Relaxed structures: I222 Ag2BaSnS4(001) on F-43m ThNiSn(110)

2 cells of Ag2BaSnS4(001) on 3 of ThNiSn(110), with [100] along [001]; the film is strained by −2.9% and −4.4% in the plane and +5.3% along its normal. The learned potential PET-MAD placed the film on the substrate, for up to three pairs of terminations. DFT then relaxed up to 6 Å on each side of the interface, with the rest of the substrate held and the rest of the film rigid, and the same atoms of each slab alone.

The interface (24 Ag, 12 Ba, 30 Ni, 48 S, 42 Sn and 30 Th atoms), relaxed in r2SCAN+rVV10:
186
Lattice="0 6.5422 0 -13.8782 0 0 0 0 60.48" pbc="T T F"
Sn -11.571 0.121 6.616
Sn -6.945 0.121 6.616
Sn -2.319 0.121 6.616
Th -11.571 3.347 6.73
Th -6.945 3.347 6.73
Th -2.319 3.347 6.73
Ni -9.257 1.612 6.872
Ni -4.631 1.612 6.872
Ni -0.005 1.612 6.872
Th -9.255 0.032 8.946
Th -4.629 0.032 8.946
Th -0.003 0.032 8.946
Sn -9.252 3.307 8.984
Sn -4.626 3.307 8.984
Sn 0 3.307 8.984
Ni -11.569 4.886 8.969
Ni -6.943 4.886 8.969
Ni -2.317 4.886 8.969
Sn -11.565 0 11.292
Sn -6.939 0 11.292
Sn -2.313 0 11.292
Ni -9.252 1.636 11.292
Ni -4.626 1.636 11.292
Ni 0 1.636 11.292
Th -11.565 3.271 11.292
Th -6.939 3.271 11.292
Th -2.313 3.271 11.292
Th -9.252 0 13.605
Th -4.626 0 13.605
Th 0 0 13.605
Sn -9.252 3.271 13.605
Sn -4.626 3.271 13.605
Sn 0 3.271 13.605
Ni -11.565 4.907 13.605
Ni -6.939 4.907 13.605
Ni -2.313 4.907 13.605
Sn -11.565 0 15.918
Sn -6.939 0 15.918
Sn -2.313 0 15.918
Ni -9.252 1.636 15.918
Ni -4.626 1.636 15.918
Ni 0 1.636 15.918
Th -11.565 3.271 15.918
Th -6.939 3.271 15.918
Th -2.313 3.271 15.918
Th -9.252 0 18.231
Th -4.626 0 18.231
Th 0 0 18.231
Sn -9.252 3.271 18.231
Sn -4.626 3.271 18.231
Sn 0 3.271 18.231
Ni -11.565 4.907 18.231
Ni -6.939 4.907 18.231
Ni -2.313 4.907 18.231
Sn -11.565 0 20.544
Sn -6.939 0 20.544
Sn -2.313 0 20.544
Ni -9.252 1.636 20.544
Ni -4.626 1.636 20.544
Ni 0 1.636 20.544
Th -11.565 3.271 20.544
Th -6.939 3.271 20.544
Th -2.313 3.271 20.544
Th -9.252 0 22.857
Th -4.626 0 22.857
Th 0 0 22.857
Sn -9.252 3.271 22.857
Sn -4.626 3.271 22.857
Sn 0 3.271 22.857
Ni -11.565 4.907 22.857
Ni -6.939 4.907 22.857
Ni -2.313 4.907 22.857
Th -6.985 3.203 25.118
Th -2.288 3.247 25.123
Sn -11.56 0.004 25.216
Sn -2.332 0.001 25.195
Ni -13.854 1.611 25.173
Ni -9.259 1.575 25.189
Ni -4.624 1.633 25.226
Th -11.525 3.288 25.173
Sn -6.92 6.489 25.2
Sn -4.674 3.564 27.245
Ni -6.877 4.884 27.314
Ni -2.405 4.979 27.305
Sn -13.854 3.42 27.382
Ni -11.574 4.96 27.387
Sn -9.139 3.42 27.477
Th -9.192 0.146 27.638
Th -0.048 0.161 27.576
Th -4.628 0.174 27.658
Ag -11.486 2.542 28.563
Ag -2.217 2.618 28.601
S -11.621 0.065 29.18
S -6.906 6.319 29.164
S -1.882 5.501 29.472
S -4.27 1.998 29.827
Ba -6.986 3.404 30.684
Sn -9.892 5.698 30.999
Sn -3.317 0.112 31.14
Ba -13.787 3.407 31.297
S -9.027 1.325 31.885
S -4.843 5.277 32.368
S -1.905 1.342 32.628
S -11.698 5.256 32.623
Ag -10.297 3.161 32.879
Ag -3.555 3.234 32.934
Ag -7.103 0.137 33.065
Ag -13.77 6.486 33.781
S -12.373 1.946 33.92
S -5.51 1.871 33.929
S -1.382 4.547 33.916
S -8.24 4.577 33.861
Sn -13.797 3.268 35.312
Sn -6.857 3.268 35.312
Ba -10.327 6.537 35.314
Ba -3.388 6.537 35.314
S -8.269 1.971 36.731
S -1.33 1.971 36.731
S -12.384 4.565 36.73
S -5.445 4.565 36.73
Ag -13.799 6.537 36.882
Ag -6.859 6.537 36.882
Ag -10.331 3.269 37.999
Ag -3.392 3.269 37.999
S -11.737 1.298 38.151
S -4.798 1.298 38.151
S -8.918 5.233 38.154
S -1.978 5.233 38.154
Ba -13.796 3.265 39.572
Ba -6.857 3.265 39.572
Sn -10.327 6.539 39.569
Sn -3.388 6.539 39.569
S -8.915 1.294 40.987
S -1.976 1.294 40.987
S -11.739 5.242 40.989
S -4.8 5.242 40.989
Ag -10.329 3.266 41.14
Ag -3.39 3.266 41.14
Ag -13.801 6.54 42.257
Ag -6.862 6.54 42.257
S -12.387 1.962 42.411
S -5.448 1.962 42.411
S -8.267 4.569 42.409
S -1.328 4.569 42.409
Sn -13.797 3.268 43.827
Sn -6.857 3.268 43.827
Ba -10.327 6.537 43.83
Ba -3.388 6.537 43.83
S -8.269 1.971 45.246
S -1.33 1.971 45.246
S -12.384 4.565 45.245
S -5.445 4.565 45.245
Ag -13.799 6.537 45.398
Ag -6.859 6.537 45.398
Ag -10.331 3.269 46.514
Ag -3.392 3.269 46.514
S -11.737 1.298 46.667
S -4.798 1.298 46.667
S -8.918 5.233 46.669
S -1.978 5.233 46.669
Ba -13.796 3.265 48.087
Ba -6.857 3.265 48.087
Sn -10.327 6.539 48.084
Sn -3.388 6.539 48.084
S -8.902 1.3 49.477
S -1.963 1.3 49.477
S -11.754 5.243 49.48
S -4.815 5.243 49.48
Ag -10.334 3.267 49.761
Ag -3.395 3.267 49.761
Ag -13.805 0.005 50.701
Ag -6.866 0.005 50.701
S -12.413 2.016 50.997
S -5.474 2.016 50.997
S -8.243 4.524 50.985
S -1.304 4.524 50.985
Ba -10.325 6.541 52.167
Ba -3.386 6.541 52.167
Sn -13.798 3.274 52.525
Sn -6.859 3.274 52.525
Ag -13.804 0.007 53.782
Ag -6.865 0.007 53.782
S -8.308 1.878 53.824
S -1.369 1.878 53.824
S -12.358 4.683 53.819
S -5.419 4.683 53.819

The strained slab of I222 Ag2BaSnS4(001) alone (24 Ag, 12 Ba, 48 S and 12 Sn atoms), relaxed in r2SCAN+rVV10:
96
Lattice="0 6.5422 0 -13.8782 0 0 0 0 38.4" pbc="T T F"
S -11.761 1.382 7.075
S -4.82 1.384 7.077
Ag -10.321 3.253 7.114
Ag -3.379 3.256 7.116
S -8.874 5.12 7.078
S -1.93 5.125 7.079
Sn -10.312 6.528 8.373
Sn -3.37 6.53 8.374
Ba -13.777 3.263 8.726
Ba -6.839 3.266 8.724
S -8.918 1.244 9.897
S -1.979 1.245 9.901
S -11.691 5.274 9.912
S -4.752 5.276 9.913
Ag -10.301 3.259 10.211
Ag -3.367 3.259 10.209
Ag -13.783 6.54 11.117
Ag -6.844 6.539 11.119
S -12.348 1.96 11.419
S -5.41 1.96 11.418
S -8.261 4.561 11.418
S -1.322 4.562 11.417
Sn -13.772 3.264 12.812
Sn -6.833 3.264 12.812
Ba -10.302 6.533 12.815
Ba -3.363 6.533 12.815
S -8.244 1.967 14.231
S -1.305 1.967 14.231
S -12.36 4.562 14.23
S -5.421 4.562 14.23
Ag -13.774 6.534 14.383
Ag -6.835 6.534 14.383
Ag -10.307 3.266 15.499
Ag -3.368 3.266 15.499
S -11.712 1.294 15.652
S -4.773 1.294 15.652
S -8.893 5.23 15.654
S -1.954 5.23 15.654
Ba -13.772 3.262 17.072
Ba -6.833 3.262 17.072
Sn -10.302 6.535 17.07
Sn -3.363 6.535 17.07
S -8.89 1.291 18.488
S -1.951 1.291 18.488
S -11.714 5.238 18.489
S -4.775 5.238 18.489
Ag -10.304 3.263 18.64
Ag -3.365 3.263 18.64
Ag -13.776 6.537 19.757
Ag -6.837 6.537 19.757
S -12.362 1.959 19.912
S -5.423 1.959 19.912
S -8.243 4.566 19.909
S -1.304 4.566 19.909
Sn -13.772 3.264 21.327
Sn -6.833 3.264 21.327
Ba -10.302 6.533 21.33
Ba -3.363 6.533 21.33
S -8.244 1.967 22.747
S -1.305 1.967 22.747
S -12.36 4.562 22.746
S -5.421 4.562 22.746
Ag -13.774 6.534 22.898
Ag -6.835 6.534 22.898
Ag -10.307 3.266 24.015
Ag -3.368 3.266 24.015
S -11.712 1.294 24.167
S -4.773 1.294 24.167
S -8.893 5.23 24.169
S -1.954 5.23 24.169
Ba -13.772 3.262 25.588
Ba -6.833 3.262 25.588
Sn -10.302 6.535 25.585
Sn -3.363 6.535 25.585
S -8.878 1.296 26.978
S -1.939 1.296 26.978
S -11.729 5.24 26.98
S -4.79 5.24 26.98
Ag -10.31 3.264 27.262
Ag -3.371 3.264 27.262
Ag -13.78 0.002 28.201
Ag -6.841 0.002 28.201
S -12.388 2.013 28.497
S -5.449 2.013 28.497
S -8.219 4.521 28.485
S -1.28 4.521 28.485
Ba -10.301 6.537 29.667
Ba -3.362 6.537 29.667
Sn -13.774 3.271 30.026
Sn -6.835 3.271 30.026
Ag -13.779 0.004 31.283
Ag -6.84 0.004 31.283
S -8.284 1.875 31.325
S -1.345 1.875 31.325
S -12.334 4.679 31.319
S -5.395 4.679 31.319
